Relaxed structures from a DFT study of interstitial Cu at the intrinsic stacking fault on (111) in Si (Fd-3m)

They can include metastable forms, forms that only their symmetry keeps from distorting, and reference structures, such as a clean host or a free molecule. Many lattices were held, and may come from another functional. Learned potentials proposed many of the starting structures, and made any amorphous part.

A periodic cell with the fault and a point defect at one site (1 Cu and 192 Si atoms, charge +1), relaxed in r2SCAN:
193
Lattice="11.54 -6.6626 0 0 13.3252 0 0 0 25.1684" pbc="T T T"
Si 5.767 -3.33 2.332
Si 9.603 -3.324 2.317
Si 3.848 0 2.322
Si 7.691 0.002 2.331
Si 11.536 0.002 2.332
Si 1.92 3.338 2.322
Si 5.778 3.339 2.317
Si 9.614 3.332 2.331
Si 3.845 6.665 2.331
Si 7.69 6.665 2.331
Si 11.533 6.662 2.322
Si 1.921 9.984 2.317
Si 7.691 -4.44 3.114
Si 11.526 -4.434 3.082
Si 5.768 -1.109 3.113
Si 9.614 -1.108 3.114
Si 3.855 2.229 3.082
Si 7.691 2.222 3.114
Si 11.537 2.223 3.115
Si 1.921 5.555 3.113
Si 5.767 5.554 3.114
Si 9.613 5.553 3.112
Si 3.844 8.886 3.115
Si 1.921 12.204 3.082
Si 11.505 -4.422 5.429
Si 3.876 2.242 5.429
Si 1.92 12.179 5.429
Si 7.689 -4.44 5.47
Si 5.769 -1.11 5.468
Si 9.613 -1.108 5.47
Si 7.691 2.223 5.47
Si 11.536 2.222 5.471
Si 1.92 5.557 5.468
Si 5.768 5.555 5.47
Si 9.611 5.552 5.468
Si 3.844 8.884 5.471
Si 1.921 1.112 6.054
Si 3.847 -2.219 6.254
Si 7.691 -2.22 6.255
Si 5.769 1.108 6.254
Si 9.613 1.112 6.255
Si -0.001 4.447 6.254
Si 3.841 4.447 6.254
Si 7.689 4.443 6.255
Si 11.533 4.444 6.255
Si 1.92 7.776 6.255
Si 5.767 7.775 6.255
Si 9.612 7.771 6.254
Si 1.917 1.111 8.354
Si 9.61 -5.539 8.612
Si 7.682 -2.216 8.607
Si 11.523 -2.223 8.612
Si 5.77 1.125 8.612
Si 9.613 1.112 8.608
Si 3.856 4.44 8.612
Si 7.696 4.447 8.607
Si 1.919 7.766 8.607
Si 5.766 7.774 8.608
Si 0.005 11.097 8.613
Si 3.833 11.095 8.612
Si 9.603 -3.324 9.404
Si 0.01 0.009 9.359
Si 3.833 0.007 9.357
Si 7.688 0.002 9.402
Si 11.536 -0.001 9.402
Si 1.92 3.32 9.357
Si 5.776 3.338 9.404
Si 9.615 3.333 9.402
Si 3.844 6.662 9.402
Si 7.692 6.665 9.402
Si 1.919 9.983 9.405
Si 5.765 9.995 9.402
Cu 1.947 1.115 10.59
Si 9.604 -3.326 11.772
Si 0.011 0.009 11.815
Si 3.833 0.006 11.818
Si 7.689 0.002 11.773
Si 11.536 0 11.773
Si 1.92 3.32 11.817
Si 5.775 3.337 11.773
Si 9.615 3.333 11.773
Si 3.844 6.662 11.773
Si 7.692 6.664 11.773
Si 1.919 9.984 11.773
Si 5.765 9.995 11.773
Si 9.611 -5.541 12.566
Si 7.683 -2.217 12.572
Si 11.525 -2.222 12.567
Si 5.77 1.122 12.567
Si 9.613 1.111 12.571
Si 3.854 4.44 12.567
Si 7.696 4.446 12.572
Si 1.92 7.766 12.573
Si 5.767 7.773 12.571
Si 0.004 11.098 12.567
Si 3.835 11.095 12.567
Si 1.917 1.111 12.827
Si 9.613 -5.548 14.942
Si 7.689 -2.22 14.943
Si 11.533 -2.221 14.943
Si 5.77 1.114 14.943
Si 9.614 1.11 14.943
Si 3.849 4.442 14.943
Si 7.692 4.443 14.943
Si 1.921 7.771 14.943
Si 5.768 7.773 14.943
Si 0 11.101 14.943
Si 3.841 11.1 14.943
Si 1.922 1.111 15.146
Si 9.611 -3.33 15.734
Si 7.692 0 15.732
Si 11.537 0.001 15.732
Si 5.771 3.333 15.735
Si 9.614 3.331 15.731
Si 3.845 6.664 15.732
Si 7.691 6.663 15.731
Si 1.921 9.991 15.735
Si 5.768 9.993 15.732
Si 3.877 -0.019 15.772
Si 1.921 3.369 15.771
Si 11.506 6.644 15.771
Si 9.613 -3.33 18.088
Si 3.856 -0.006 18.117
Si 7.691 0.001 18.086
Si 11.537 0 18.086
Si 1.921 3.345 18.117
Si 5.77 3.333 18.088
Si 9.615 3.331 18.086
Si 3.845 6.663 18.086
Si 7.691 6.664 18.086
Si 11.527 6.656 18.117
Si 1.921 9.992 18.089
Si 5.767 9.994 18.086
Si 11.534 -4.439 18.876
Si 5.779 -1.116 18.883
Si 9.615 -1.109 18.869
Si 3.849 2.224 18.877
Si 7.693 2.221 18.869
Si 11.537 2.22 18.869
Si 9.604 5.546 18.882
Si 1.921 5.565 18.883
Si 5.768 5.554 18.869
Si 3.846 8.883 18.869
Si 7.69 8.883 18.869
Si 1.921 12.211 18.877
Si 7.69 -4.441 21.224
Si 11.537 -4.44 21.23
Si 5.772 -1.112 21.232
Si 9.614 -1.109 21.224
Si 3.847 2.223 21.23
Si 7.693 2.222 21.224
Si 11.538 2.221 21.224
Si 1.921 5.557 21.232
Si 5.769 5.554 21.224
Si 9.611 5.551 21.232
Si 3.845 8.883 21.224
Si 1.922 12.214 21.23
Si 3.847 -2.222 22.008
Si 7.693 -2.221 22.008
Si 11.537 -2.218 22.007
Si 1.922 1.112 22.007
Si 5.771 1.111 22.008
Si 9.615 1.111 22.007
Si 3.846 4.445 22.007
Si 7.69 4.442 22.008
Si 11.537 4.441 22.007
Si 1.921 7.776 22.009
Si 5.768 7.774 22.007
Si 9.612 7.774 22.007
Si 9.612 -5.55 24.36
Si 7.689 -2.218 24.36
Si 11.536 -2.217 24.361
Si 1.921 1.112 24.361
Si 5.771 1.112 24.361
Si 9.614 1.112 24.362
Si 3.846 4.445 24.36
Si 7.693 4.444 24.36
Si 11.537 4.441 24.361
Si 1.921 7.772 24.36
Si 5.768 7.775 24.362
Si 3.846 11.103 24.361
Si 5.769 -3.33 25.145
Si 9.611 -3.328 25.136
Si 3.847 0.001 25.138
Si 7.692 0.001 25.145
Si 11.537 0.002 25.145
Si 1.921 3.335 25.138
Si 5.772 3.335 25.136
Si 9.614 3.332 25.145
Si 3.845 6.665 25.145
Si 7.69 6.664 25.145
Si 11.536 6.663 25.138
Si 1.921 9.991 25.136

A periodic cell with the fault and a point defect at one site (1 Cu and 192 Si atoms, charge +1), relaxed in r2SCAN:
193
Lattice="11.54 -6.6626 0 0 13.3252 0 0 0 25.1684" pbc="T T T"
Si 9.615 -3.331 2.333
Si 0.001 0 2.328
Si 3.847 0 2.336
Si 7.692 0 2.329
Si 11.538 0.001 2.333
Si 1.924 3.331 2.336
Si 5.77 3.331 2.336
Si 9.619 3.332 2.333
Si 3.847 6.661 2.328
Si 7.695 6.664 2.333
Si 1.923 9.991 2.332
Si 5.771 9.991 2.333
Si 7.694 -4.442 3.119
Si 11.539 -4.442 3.111
Si 5.771 -1.112 3.111
Si 9.614 -1.109 3.112
Si 3.847 2.221 3.123
Si 7.695 2.22 3.111
Si 1.923 5.554 3.111
Si 5.77 5.554 3.111
Si 9.619 5.553 3.112
Si 0 8.883 3.119
Si 3.847 8.881 3.112
Si 1.922 12.214 3.111
Si 7.694 -4.442 5.475
Si 11.533 -4.443 5.464
Si 5.776 -1.116 5.465
Si 9.611 -1.107 5.465
Si 3.847 2.221 5.484
Si 7.701 2.219 5.465
Si 1.922 5.559 5.465
Si 5.772 5.559 5.465
Si 9.623 5.556 5.465
Si 0 8.884 5.475
Si 3.847 8.876 5.465
Si 1.919 12.209 5.464
Si 11.537 -2.219 6.232
Si 1.915 1.106 6.244
Si 5.779 1.105 6.245
Si 7.697 4.444 6.232
Si 3.847 4.452 6.244
Si 3.847 11.101 6.232
Si 7.696 -2.222 6.26
Si 9.619 1.109 6.26
Si 11.538 4.442 6.259
Si 1.924 7.775 6.259
Si 5.77 7.775 6.26
Si 9.616 7.772 6.259
Si 9.614 -5.549 8.613
Si 7.691 -2.225 8.613
Si 11.487 -2.19 8.578
Si 1.855 1.071 8.596
Si 5.838 1.07 8.598
Si 9.619 1.115 8.613
Si 3.846 4.521 8.597
Si 7.745 4.472 8.578
Si 1.919 7.773 8.613
Si 5.775 7.773 8.613
Si 3.846 11.044 8.578
Si 0.002 11.101 8.613
Cu 3.846 2.222 9.214
Si 9.607 -3.334 9.415
Si 3.847 -0.102 9.431
Si 7.729 -0.02 9.446
Si 11.538 0.01 9.415
Si 9.626 3.329 9.415
Si 1.834 3.383 9.431
Si 5.858 3.382 9.432
Si 11.505 6.643 9.446
Si 3.847 6.704 9.446
Si 7.695 6.672 9.416
Si 1.916 9.988 9.415
Si 5.777 9.988 9.415
Si 9.616 -3.33 11.787
Si 3.847 -0.016 11.804
Si 7.699 -0.003 11.808
Si 11.539 0.002 11.787
Si 1.909 3.34 11.804
Si 5.784 3.34 11.805
Si 9.618 3.332 11.787
Si 3.846 6.669 11.808
Si 7.695 6.664 11.787
Si 11.535 6.66 11.808
Si 1.924 9.993 11.787
Si 5.771 9.992 11.787
Si 9.613 -5.548 12.586
Si 7.692 -2.227 12.586
Si 11.527 -2.212 12.592
Si 1.922 1.11 12.579
Si 5.771 1.109 12.579
Si 9.62 1.115 12.586
Si 3.846 4.443 12.579
Si 7.707 4.45 12.593
Si 1.918 7.775 12.586
Si 5.775 7.774 12.586
Si 0.001 11.099 12.586
Si 3.847 11.089 12.592
Si 9.615 -5.551 14.957
Si 7.693 -2.223 14.957
Si 11.536 -2.219 14.962
Si 1.924 1.111 14.952
Si 5.769 1.111 14.952
Si 9.618 1.112 14.957
Si 3.846 4.441 14.952
Si 7.697 4.443 14.962
Si 1.922 7.774 14.957
Si 5.772 7.773 14.957
Si 0.001 11.103 14.957
Si 3.847 11.101 14.961
Si 5.771 -3.333 15.745
Si 9.615 -3.332 15.745
Si 0 0 15.739
Si 3.847 0 15.739
Si 7.694 0 15.739
Si 1.923 3.332 15.739
Si 5.77 3.332 15.739
Si 9.619 3.331 15.745
Si 0 6.664 15.745
Si 3.847 6.663 15.739
Si 7.694 6.664 15.745
Si 1.923 9.993 15.745
Si 5.77 -3.332 18.097
Si 9.616 -3.332 18.097
Si 0 0 18.093
Si 3.846 0 18.093
Si 7.692 0 18.093
Si 1.923 3.331 18.093
Si 5.769 3.331 18.093
Si 9.616 3.331 18.097
Si -0.001 6.663 18.097
Si 3.846 6.662 18.093
Si 7.693 6.662 18.097
Si 1.922 9.993 18.097
Si 7.693 -4.442 18.878
Si 1.923 -1.11 18.875
Si 5.769 -1.11 18.875
Si 9.615 -1.11 18.876
Si 0 2.221 18.875
Si 3.846 2.221 18.874
Si 7.692 2.22 18.875
Si 1.923 5.552 18.875
Si 5.769 5.552 18.875
Si 9.617 5.552 18.876
Si 0 8.883 18.878
Si 3.846 8.883 18.876
Si 7.693 -4.442 21.231
Si 1.923 -1.11 21.23
Si 5.769 -1.111 21.23
Si 9.616 -1.111 21.23
Si 0 2.221 21.23
Si 3.846 2.221 21.229
Si 7.692 2.22 21.23
Si 1.923 5.552 21.23
Si 5.769 5.551 21.23
Si 9.616 5.552 21.23
Si -0.001 8.883 21.231
Si 3.846 8.883 21.23
Si 9.617 -5.552 22.011
Si 3.846 -2.221 22.012
Si 7.693 -2.221 22.011
Si 1.924 1.11 22.011
Si 5.769 1.11 22.011
Si 9.616 1.11 22.011
Si 0 4.441 22.012
Si 3.846 4.441 22.011
Si 7.693 4.441 22.012
Si 1.923 7.773 22.011
Si 5.77 7.772 22.011
Si 0 11.104 22.011
Si 9.617 -5.552 24.365
Si 3.847 -2.221 24.367
Si 7.693 -2.222 24.365
Si 1.924 1.111 24.365
Si 5.769 1.11 24.365
Si 9.616 1.11 24.365
Si 0 4.441 24.367
Si 3.847 4.44 24.365
Si 7.693 4.441 24.367
Si 1.923 7.772 24.365
Si 5.77 7.772 24.365
Si 0 11.104 24.365
Si 5.77 -3.332 25.147
Si 9.616 -3.332 25.147
Si 0 0 25.144
Si 3.846 0.001 25.149
Si 7.693 0 25.144
Si 1.924 3.331 25.149
Si 5.769 3.33 25.149
Si 9.617 3.331 25.147
Si -0.001 6.663 25.147
Si 3.847 6.662 25.144
Si 7.694 6.663 25.147
Si 1.923 9.993 25.147

A periodic cell with the fault and a point defect at one site (1 Cu and 192 Si atoms, charge +1), relaxed in r2SCAN:
193
Lattice="11.54 -6.6626 0 0 13.3252 0 0 0 25.1684" pbc="T T T"
Cu 11.499 4.464 1.506
Si 5.775 -3.326 2.328
Si 9.601 -3.318 2.328
Si 3.849 0.006 2.325
Si 7.685 -0.009 2.328
Si 11.536 -0.005 2.325
Si 1.927 3.343 2.328
Si 5.751 3.338 2.328
Si 3.845 6.656 2.328
Si 7.683 6.668 2.325
Si 11.537 -6.594 2.358
Si 9.556 3.3 2.358
Si 1.96 9.973 2.351
Si 7.692 -4.441 3.126
Si 11.533 -4.38 3.142
Si 1.93 -1.098 3.133
Si 5.762 -1.111 3.126
Si 9.611 -1.102 3.126
Si 3.837 2.222 3.126
Si 7.637 2.196 3.143
Si 11.533 2.209 3.133
Si 1.921 5.56 3.126
Si 5.769 5.553 3.126
Si 9.6 5.562 3.134
Si 3.882 8.863 3.138
Si 7.689 -4.44 5.48
Si 11.536 -4.437 5.494
Si 5.767 -1.109 5.48
Si 9.612 -1.11 5.48
Si 3.843 2.223 5.48
Si 7.687 2.221 5.494
Si 11.536 2.226 5.49
Si 1.92 5.553 5.48
Si 5.766 5.554 5.48
Si 9.618 5.551 5.491
Si 3.844 8.885 5.491
Si 1.917 12.215 5.49
Si 9.611 -5.55 6.266
Si 3.846 -2.218 6.266
Si 7.69 -2.22 6.264
Si 11.536 -2.214 6.268
Si 1.922 1.113 6.266
Si 5.762 1.109 6.268
Si 9.613 1.109 6.266
Si 3.843 4.443 6.264
Si 7.688 4.445 6.266
Si 11.538 4.443 6.273
Si 1.92 7.772 6.265
Si 5.769 7.773 6.267
Si 3.843 -2.219 8.619
Si 7.69 -2.22 8.617
Si 11.536 -2.219 8.621
Si 1.92 1.111 8.619
Si 5.766 1.111 8.621
Si 9.613 1.111 8.619
Si 3.843 4.443 8.617
Si 7.69 4.443 8.62
Si 11.537 4.443 8.626
Si 1.919 7.774 8.619
Si 5.766 7.774 8.62
Si 9.613 7.773 8.619
Si 11.537 -6.66 9.407
Si 5.767 -3.33 9.405
Si 9.613 -3.33 9.405
Si 3.843 0.001 9.407
Si 7.69 0 9.405
Si 11.537 0.001 9.407
Si 1.92 3.333 9.405
Si 5.766 3.333 9.405
Si 9.613 3.332 9.407
Si 3.843 6.663 9.405
Si 7.69 6.664 9.406
Si 1.921 9.994 9.407
Si 11.537 -6.661 11.778
Si 5.767 -3.33 11.776
Si 9.613 -3.33 11.776
Si 3.844 0.001 11.778
Si 7.69 0.001 11.776
Si 11.537 0.001 11.778
Si 1.921 3.332 11.776
Si 5.767 3.333 11.776
Si 9.613 3.332 11.778
Si 3.843 6.664 11.776
Si 7.69 6.664 11.777
Si 1.921 9.995 11.778
Si 9.613 -5.551 12.567
Si 3.844 -2.22 12.567
Si 7.69 -2.22 12.566
Si 11.537 -2.22 12.566
Si 1.92 1.112 12.567
Si 5.767 1.112 12.566
Si 9.613 1.111 12.567
Si 3.843 4.443 12.566
Si 7.69 4.443 12.567
Si 11.537 4.443 12.567
Si 1.92 7.774 12.567
Si 5.766 7.774 12.565
Si 9.613 -5.55 14.938
Si 3.844 -2.219 14.938
Si 7.69 -2.219 14.938
Si 11.537 -2.22 14.937
Si 1.92 1.113 14.938
Si 5.768 1.113 14.937
Si 9.613 1.112 14.938
Si 3.843 4.443 14.938
Si 7.689 4.444 14.938
Si 11.537 4.444 14.938
Si 1.92 7.774 14.938
Si 5.766 7.775 14.937
Si 11.537 -6.66 15.723
Si 5.767 -3.329 15.725
Si 9.614 -3.329 15.724
Si 3.845 0.002 15.722
Si 7.69 0.002 15.724
Si 11.537 0.001 15.722
Si 1.92 3.334 15.724
Si 5.767 3.333 15.725
Si 9.613 3.333 15.723
Si 3.844 6.664 15.724
Si 7.689 6.665 15.722
Si 1.921 9.995 15.723
Si 11.536 -6.658 18.076
Si 5.767 -3.329 18.078
Si 9.613 -3.328 18.078
Si 3.846 0.004 18.075
Si 7.689 0.002 18.078
Si 11.536 -0.001 18.074
Si 1.92 3.334 18.078
Si 5.766 3.334 18.078
Si 9.612 3.333 18.076
Si 3.843 6.665 18.078
Si 7.687 6.667 18.074
Si 1.921 9.996 18.076
Si 7.69 -4.439 18.86
Si 11.537 -4.438 18.86
Si 1.922 -1.107 18.851
Si 5.767 -1.108 18.86
Si 9.613 -1.108 18.86
Si 3.843 2.224 18.86
Si 7.689 2.223 18.86
Si 11.537 2.221 18.851
Si 1.92 5.555 18.86
Si 5.767 5.555 18.86
Si 9.61 5.556 18.851
Si 3.844 8.886 18.86
Si 7.689 -4.438 21.215
Si 11.536 -4.437 21.215
Si 1.933 -1.099 21.205
Si 5.767 -1.107 21.215
Si 9.612 -1.109 21.215
Si 3.844 2.225 21.216
Si 7.688 2.223 21.215
Si 11.536 2.208 21.205
Si 1.92 5.554 21.215
Si 5.765 5.555 21.215
Si 9.598 5.564 21.205
Si 3.845 8.885 21.214
Si 11.535 4.445 21.929
Si 9.614 -5.546 22
Si 3.845 -2.22 22
Si 7.69 -2.218 22
Si 11.536 -2.217 21.999
Si 1.919 1.117 22
Si 5.766 1.113 21.999
Si 9.61 1.113 22
Si 3.843 4.445 22
Si 7.687 4.442 22
Si 1.923 7.775 22
Si 5.767 7.776 21.999
Si 11.538 4.444 24.275
Si 3.851 -2.209 24.355
Si 7.689 -2.218 24.354
Si 11.536 -2.224 24.353
Si 1.933 1.115 24.356
Si 5.771 1.116 24.353
Si 9.619 1.1 24.356
Si 3.843 4.445 24.354
Si 7.682 4.454 24.356
Si 1.915 7.764 24.355
Si 5.762 7.778 24.353
Si 9.601 7.777 24.356
Si 11.538 -6.644 25.133
Si 5.768 -3.329 25.143
Si 9.613 -3.327 25.143
Si 3.851 0.006 25.143
Si 7.689 0.002 25.143
Si 11.537 -0.006 25.143
Si 1.92 3.335 25.143
Si 5.765 3.334 25.143
Si 9.6 3.325 25.132
Si 3.844 6.665 25.143
Si 7.684 6.669 25.143
Si 1.931 9.99 25.13

A periodic cell with the fault and a point defect at one site (1 Cu and 192 Si atoms, charge +1), relaxed in r2SCAN:
193
Lattice="11.54 -6.6626 0 0 13.3252 0 0 0 25.1684" pbc="T T T"
Si 11.538 -6.662 2.331
Si 5.769 -3.331 2.33
Si 9.615 -3.33 2.33
Si 3.845 -0.001 2.328
Si 7.692 0 2.33
Si 11.538 0.001 2.33
Si 1.921 3.333 2.328
Si 5.77 3.333 2.328
Si 9.616 3.332 2.33
Si 3.845 6.664 2.331
Si 7.692 6.664 2.33
Si 1.921 9.994 2.33
Si 7.692 -4.441 3.113
Si 11.538 -4.441 3.111
Si 1.922 -1.11 3.111
Si 5.769 -1.111 3.111
Si 9.616 -1.11 3.113
Si 3.846 2.222 3.105
Si 7.693 2.222 3.111
Si 11.539 2.222 3.114
Si 1.921 5.553 3.111
Si 5.769 5.553 3.111
Si 9.614 5.552 3.113
Si 3.845 8.885 3.113
Si 7.693 -4.441 5.468
Si 11.536 -4.442 5.466
Si 5.771 -1.113 5.466
Si 9.614 -1.109 5.469
Si 3.846 2.221 5.458
Si 7.696 2.221 5.466
Si 1.921 5.556 5.466
Si 5.77 5.556 5.466
Si 9.616 5.553 5.469
Si -0.001 8.884 5.468
Si 3.846 8.882 5.469
Si 1.92 12.212 5.466
Si 3.846 -2.219 6.249
Si 1.924 1.111 6.236
Si 5.769 1.111 6.236
Si 0 4.441 6.248
Si 3.846 4.441 6.236
Si 7.691 4.441 6.249
Si 9.615 -5.552 6.252
Si 7.693 -2.221 6.252
Si 9.617 1.111 6.252
Si 11.538 4.442 6.253
Si 1.922 7.775 6.252
Si 5.77 7.775 6.252
Si 9.618 -5.552 8.605
Si 7.69 -2.22 8.605
Si 11.507 -2.204 8.602
Si 1.912 1.104 8.59
Si 5.782 1.102 8.589
Si 9.614 1.112 8.605
Si 3.845 4.455 8.59
Si 7.718 4.456 8.603
Si 1.923 7.769 8.605
Si 5.77 7.77 8.605
Si 0.001 11.106 8.605
Si 3.845 11.07 8.602
Si 9.606 -3.336 9.404
Si 3.848 -0.024 9.377
Si 7.697 -0.002 9.404
Si 11.538 0.009 9.404
Si 1.901 3.345 9.376
Si 5.784 3.339 9.38
Si 9.623 3.329 9.404
Si 3.847 6.666 9.404
Si 7.694 6.67 9.403
Si 11.537 6.661 9.404
Si 1.915 9.987 9.404
Si 5.776 9.988 9.403
Cu 3.818 2.215 10.542
Si 9.609 -3.336 11.773
Si 3.849 -0.016 11.797
Si 7.698 -0.003 11.774
Si 1.91 3.34 11.798
Si 5.779 3.335 11.796
Si 9.623 3.328 11.773
Si 0 6.669 11.773
Si 3.848 6.666 11.774
Si 7.695 6.669 11.773
Si 11.538 6.66 11.774
Si 1.917 9.988 11.773
Si 5.776 9.989 11.773
Si 9.619 -5.553 12.575
Si 7.692 -2.22 12.575
Si 11.514 -2.208 12.575
Si 1.914 1.104 12.59
Si 5.782 1.102 12.591
Si 9.616 1.111 12.575
Si 3.846 4.454 12.591
Si 7.714 4.453 12.574
Si 1.924 7.77 12.575
Si 5.77 7.77 12.575
Si 0.001 11.105 12.575
Si 3.846 11.076 12.575
Si 9.618 -5.553 14.945
Si 3.848 -2.221 14.948
Si 7.694 -2.222 14.946
Si 9.618 1.11 14.946
Si 0.001 4.441 14.948
Si 7.694 4.441 14.947
Si 1.924 7.772 14.946
Si 5.771 7.772 14.945
Si 0.001 11.104 14.945
Si 1.925 1.11 14.962
Si 5.771 1.11 14.963
Si 3.848 4.441 14.963
Si 5.772 -3.332 15.733
Si 9.617 -3.333 15.733
Si 3.848 -0.003 15.74
Si 7.699 -0.003 15.737
Si 1.923 3.332 15.74
Si 5.773 3.332 15.739
Si 9.619 3.33 15.733
Si 0.001 6.663 15.733
Si 3.848 6.666 15.737
Si 7.694 6.663 15.733
Si 11.538 6.66 15.736
Si 1.923 9.993 15.733
Si 5.77 -3.332 18.087
Si 9.617 -3.331 18.087
Si 0 -0.001 18.089
Si 3.847 -0.002 18.092
Si 7.695 -0.001 18.09
Si 1.923 3.332 18.093
Si 5.772 3.332 18.092
Si 9.617 3.331 18.087
Si 0.001 6.662 18.087
Si 3.847 6.663 18.09
Si 7.694 6.662 18.087
Si 1.924 9.994 18.087
Si 7.694 -4.442 18.868
Si 5.772 -1.112 18.871
Si 9.618 -1.111 18.87
Si -0.001 2.22 18.871
Si 3.847 2.22 18.87
Si 7.695 2.22 18.871
Si 1.924 5.553 18.871
Si 5.771 5.553 18.871
Si 9.617 5.552 18.87
Si 0.001 8.883 18.868
Si 3.847 8.884 18.87
Si 1.923 12.214 18.871
Si 7.693 -4.441 21.223
Si 1.923 -1.11 21.226
Si 5.77 -1.11 21.226
Si 9.616 -1.11 21.225
Si -0.001 2.221 21.226
Si 3.846 2.221 21.226
Si 7.693 2.221 21.226
Si 1.923 5.553 21.226
Si 5.77 5.553 21.226
Si 9.616 5.553 21.225
Si 0 8.884 21.224
Si 3.846 8.884 21.225
Si 9.616 -5.552 22.007
Si 3.846 -2.221 22.007
Si 7.693 -2.221 22.007
Si 1.923 1.111 22.007
Si 5.77 1.111 22.007
Si 9.617 1.111 22.007
Si -0.001 4.442 22.007
Si 3.846 4.443 22.007
Si 7.693 4.442 22.007
Si 1.923 7.774 22.007
Si 5.77 7.774 22.007
Si -0.001 11.105 22.007
Si 9.615 -5.551 24.361
Si 3.845 -2.221 24.361
Si 7.692 -2.22 24.361
Si 11.538 -2.22 24.361
Si 1.922 1.111 24.362
Si 5.769 1.111 24.362
Si 9.616 1.111 24.362
Si 3.845 4.443 24.362
Si 7.693 4.443 24.361
Si 11.539 4.442 24.362
Si 1.922 7.774 24.362
Si 5.769 7.774 24.362
Si 11.538 -6.662 25.144
Si 5.769 -3.331 25.144
Si 9.615 -3.33 25.143
Si 3.845 0 25.142
Si 7.693 0.001 25.144
Si 11.539 0.001 25.144
Si 1.922 3.333 25.142
Si 5.77 3.333 25.142
Si 9.616 3.332 25.143
Si 3.845 6.664 25.144
Si 7.692 6.664 25.143
Si 1.922 9.995 25.144
